Relaxed point defects in Pd9Si2 (Pnma)

Each is one defect in a periodic cell, named by the atoms that it adds and removes. Nearby atoms may have rearranged, and its site needn't be the most stable one. Unless it was free, the lattice is the bulk crystal's, which may come from another functional.

One interstitial S atom (Pd72SSi16), relaxed in r2SCAN with the lattice free:
89
Lattice="9.1158 7.4665 -0.0281 -0.0295 -7.4665 9.5239 18.1727 -14.933 18.9914" pbc="T T T"
Pd 9.936 4.133 2.878
Pd 3.537 -0.406 3.793
Pd 9.634 1.875 4.439
Pd 12.267 1.896 5.381
Pd 5.558 -4.166 5.638
Pd 10.764 -0.437 5.903
Pd 4.158 -1.869 6.407
Si 6.632 -1.869 6.422
Pd 8.168 0.482 6.45
Si 10.238 1.819 6.75
Si 5.74 -5.594 7.495
Pd 3.649 -4.227 7.839
Si 11.163 -1.869 7.786
Pd 12.749 0.506 7.758
Pd 8.656 -1.869 7.933
Pd 6.231 -3.294 8.319
Pd 15.354 -0.432 8.29
Pd 10.146 -4.142 8.604
Pd 10.146 0.405 8.604
Pd 7.754 -5.606 8.842
Pd 13.172 -1.869 9.098
Pd 5.115 -5.591 9.803
Pd 10.549 -1.869 10.139
Pd 8.093 -7.907 10.383
Pd 8.083 -3.317 10.356
Pd 2.904 -7.008 10.681
Pd 12.02 -4.196 10.653
Pd 9.57 -5.644 11.018
Pd 5.517 -7.942 11.194
Si 7.062 -5.586 11.196
Pd 14.633 -3.262 11.165
Si 12.689 -1.869 11.349
Si 7.89 -9.335 12.244
Si 11.559 -5.634 12.548
Pd 19.107 -3.25 12.528
Pd 9.991 -7.955 12.556
Pd 14.083 -5.599 12.674
Pd 7.403 -7.027 13.083
Pd 16.479 -7.022 13.093
Pd 16.519 -4.177 13.054
Pd 12.623 -3.332 13.288
Pd 12.583 -7.875 13.364
Pd 5.885 -9.335 13.615
Pd 18.72 -5.612 13.935
Pd 8.534 -9.335 14.542
Pd 21.353 -5.633 14.877
Pd 14.622 -11.647 15.149
Pd 14.622 -7.024 15.149
Pd 10.734 -10.767 15.426
Pd 19.843 -7.909 15.608
Pd 13.136 -9.335 15.801
Si 15.708 -9.335 15.948
Pd 17.241 -6.977 15.93
Pd 8.138 -11.686 15.974
Si 19.324 -5.557 16.245
Si 14.827 -13.077 16.991
Pd 12.719 -11.711 17.282
Pd 21.851 -6.977 17.307
Pd 17.76 -9.335 17.423
Si 20.31 -9.335 17.479
Pd 15.325 -10.772 17.813
Pd 24.433 -7.91 17.786
Pd 19.227 -11.664 18.119
Pd 19.227 -7.007 18.119
Pd 16.841 -13.065 18.338
Pd 22.27 -9.335 18.752
Pd 14.202 -13.08 19.299
Pd 19.552 -9.335 19.699
Pd 17.169 -15.354 19.852
Pd 17.179 -10.763 19.879
Pd 11.988 -14.512 20.193
Pd 21.104 -11.625 20.165
Pd 18.657 -13.027 20.513
Si 16.149 -13.085 20.691
Pd 23.695 -10.71 20.728
Pd 14.579 -15.428 20.756
Si 21.587 -9.335 21.035
Si 16.645 -16.802 21.62
Pd 18.993 -15.338 21.897
Si 20.645 -13.037 22.044
Pd 23.17 -13.072 22.169
Pd 25.566 -11.649 22.588
Pd 21.669 -10.796 22.859
Pd 14.876 -16.802 23.189
S 19.968 -16.802 23.337
Pd 17.536 -16.802 23.928
Pd 23.731 -14.505 24.629
Pd 19.814 -18.229 25.132
Pd 17.212 -19.161 25.454
